Relaxed surfaces of KSbAgLiS4 (I-4)

Miller indices refer to the conventional cell with roughly a = 6.8 Å, c = 8.3 Å. A slab's termination, or an adsorbate's site, needn't be the most stable one. Unless it was free, the lattice is the bulk crystal's, which may come from another functional.

A (100) slab (4 Ag, 4 K, 4 Li, 16 S and 4 Sb atoms), relaxed in r2SCAN+rVV10:
32
Lattice="6.7679 0 0 0 8.3799 0 0 0 28.5145" pbc="T T F"
S 5.301 2.854 7.758
S 1.319 5.596 7.798
K 6.735 0.023 8.983
Sb 6.706 4.219 9.029
Li 3.067 5.72 9.444
Ag 3.552 2.622 9.47
S 5.305 5.52 10.436
S 1.331 2.88 10.453
S 1.986 7.112 11.16
S 4.889 1.256 11.284
Li 0.089 2.078 12.541
Ag 6.709 6.309 12.499
Sb 3.398 8.362 12.567
K 3.391 4.166 12.673
S 2.049 1.369 13.89
S 4.644 6.959 13.969
S 5.508 2.769 14.545
S 1.335 5.559 14.624
K 6.761 8.356 15.842
Sb 6.754 4.172 15.948
Ag 3.443 2.119 16.015
Li 3.295 6.268 15.973
S 5.263 5.446 17.231
S 1.398 2.922 17.355
S 4.847 1.33 18.078
S 2.053 7.07 18.062
Ag 6.6 6.812 19.044
Li 0.317 1.53 19.07
Sb 3.446 0.029 19.486
K 3.417 4.213 19.531
S 2.065 1.406 20.717
S 4.851 7.044 20.757

A (101) slab (6 Ag, 6 K, 6 Li, 24 S and 6 Sb atoms), relaxed in r2SCAN+rVV10 with the first 22 atoms held:
48
Lattice="6.7679 0 0 0 10.7716 0 0 0 31.3556" pbc="T T F"
S 5.367 3.473 12.28
S 1.983 8.859 12.28
K 3.384 1.133 13.045
K 0 6.519 13.045
S 2.065 4.231 13.746
S 5.449 9.617 13.746
Ag 0 2.763 14.362
Ag 3.384 8.149 14.362
S 1.401 0.878 15.494
S 4.785 6.264 15.494
Sb 3.384 4.393 15.678
Sb 0 9.779 15.678
S 4.702 2.47 15.926
S 1.318 7.856 15.926
Li 3.384 0.637 16.994
Li 0 6.023 16.994
S 1.983 4.607 17.545
S 5.367 9.993 17.545
K 0 2.267 18.31
K 3.384 7.653 18.31
S 5.449 5.365 19.011
S 2.065 10.751 19.011
K 6.75 0.319 7.912
S 5.315 3.187 8.493
S 1.867 8.635 8.5
Ag 0.137 7.25 9.604
Ag 3.504 2.003 9.662
S 1.48 5.091 10.127
S 4.784 10.498 10.228
Sb 3.314 8.672 10.346
Sb 6.723 3.35 10.359
S 4.678 6.759 10.517
S 1.302 1.396 10.563
Li 3.397 4.89 11.666
Li 0.006 10.243 11.71
Ag 3.395 3.913 19.643
Ag 0.065 9.229 19.621
S 4.806 1.948 20.774
S 1.4 7.319 20.822
Sb 3.392 0.062 20.965
Sb 6.712 5.488 20.996
S 1.328 3.579 21.176
S 4.826 9.007 21.204
Li 0.27 1.385 21.577
Li 3.588 7.091 21.896
S 2.003 0.281 22.811
S 5.266 5.605 22.816
K 3.473 3.086 23.371

A (001) slab (6 Ag, 6 K, 6 Li, 24 S and 6 Sb atoms), relaxed in r2SCAN+rVV10 with the first 20 atoms held:
48
Lattice="9.5713 0 0 0 9.5713 0 0 0 28.1299" pbc="T T F"
Li 2.393 2.393 11.97
Ag 7.178 2.393 11.97
Ag 2.393 7.178 11.97
Li 7.178 7.178 11.97
S 2.862 0.059 12.725
S 1.923 4.727 12.725
S 7.648 4.844 12.725
S 6.709 9.513 12.725
K 0 0 14.065
Sb 4.786 0 14.065
Sb 0 4.786 14.065
K 4.786 4.786 14.065
S 4.844 1.923 15.405
S 9.513 2.862 15.405
S 0.059 6.709 15.405
S 4.727 7.648 15.405
Ag 2.393 2.393 16.16
Li 7.178 2.393 16.16
Li 2.393 7.178 16.16
Ag 7.178 7.178 16.16
S 7.863 0.25 8.252
S 6.494 4.535 8.252
S 2.129 0.016 8.604
S 2.656 4.77 8.604
Ag 2.393 2.393 8.654
Li 2.393 7.178 9.278
Sb 0 0.047 9.706
Sb 4.786 4.738 9.706
K 5.165 0.196 9.802
K 9.192 4.59 9.802
S 4.724 6.802 10.902
S 0.061 7.555 10.902
S 0.07 1.83 11.269
S 4.715 2.955 11.269
S 7.812 0.041 16.896
S 6.545 4.745 16.896
S 2.072 0.005 17.077
S 2.714 4.781 17.077
K 9.307 4.85 18.245
K 5.05 9.507 18.245
Sb 0.085 0.059 18.37
Sb 4.7 4.726 18.37
Li 2.393 2.393 19.013
S 0.149 1.993 19.633
S 4.637 2.793 19.633
Ag 2.393 7.178 19.559
S 4.714 6.675 19.68
S 0.071 7.682 19.68

A (103) slab (4 Ag, 4 K, 4 Li, 16 S and 4 Sb atoms), relaxed in r2SCAN+rVV10 with the first 13 atoms held:
32
Lattice="6.7679 0 0 3.384 10.9826 0 0 0 27.1792" pbc="T T F"
S 4.702 4.519 11.595
Li 3.384 2.398 11.653
Sb 3.384 6.325 12.299
Ag 3.384 10.252 12.944
S 4.785 8.055 13.034
S 2.065 0.853 13.108
K 6.768 3.197 13.59
S 1.983 5.617 14.04
Li 6.768 7.124 14.235
S 8.086 9.245 14.177
Sb 3.384 0.069 14.881
Ag 3.384 3.996 15.526
S 4.785 1.799 15.616
S 5.393 2.299 7.858
Ag 3.421 1.115 8.498
K 3.634 4.893 8.634
S 4.839 10.779 8.821
Sb 6.821 1.529 9.581
S 1.5 3.267 10.242
S 8.784 7.017 10.478
Ag 6.953 5.401 11.016
K 6.786 9.488 11.159
S 5.441 0.886 11.36
S 5.488 5.542 15.569
K 3.368 7.811 16.24
S 5.277 10.304 16.484
Li 6.989 1.09 16.653
S 1.422 3.119 16.887
Sb 6.667 4.858 17.531
S 8.176 6.437 18.293
Li 2.916 4.514 18.45
S 5.17 4.022 19.043

A (301) slab (5 Ag, 5 K, 5 Li, 20 S and 5 Sb atoms), relaxed in r2SCAN+rVV10 with the first 17 atoms held:
40
Lattice="6.7679 0 0 3.384 13.0174 0 0 0 27.5965" pbc="T T F"
Sb 6.768 10.378 11.66
S 2.065 4.523 12.137
Li 3.384 12.401 12.204
K 3.384 1.407 12.749
S 8.086 8.72 12.665
S 4.785 7.089 12.913
Ag 6.768 3.43 13.294
S 5.367 11.329 13.281
Sb 3.384 5.453 13.838
S 8.833 12.615 14.315
Li 6.768 7.476 14.383
S 4.702 3.795 14.843
K 3.384 9.499 14.927
S 1.401 2.164 15.092
S 1.983 6.404 15.46
Ag 6.768 11.522 15.472
Sb 6.768 0.527 16.017
S 5.381 1.406 7.719
S 1.37 4.083 8.444
K 3.565 11.624 8.404
Ag 3.597 0.793 9.308
Sb 6.757 2.449 9.311
S 5.372 9.464 9.963
Li 3.119 3.813 10.107
S 1.373 0.776 10.337
K 6.758 6.331 10.578
S 8.234 11.935 10.685
S 5.351 3.303 11
Ag 3.525 8.853 11.534
Li 3.57 2.077 16.194
S 5.441 7.544 16.457
S 4.783 11.948 16.984
K 6.761 4.581 17.245
S 8.117 10.187 17.263
S 5.389 1.488 17.605
Ag 3.407 7.547 18.028
Sb 6.718 8.522 18.21
Li 3.466 10.61 18.498
S 8.093 6.906 19.172
S 5.01 9.162 19.649
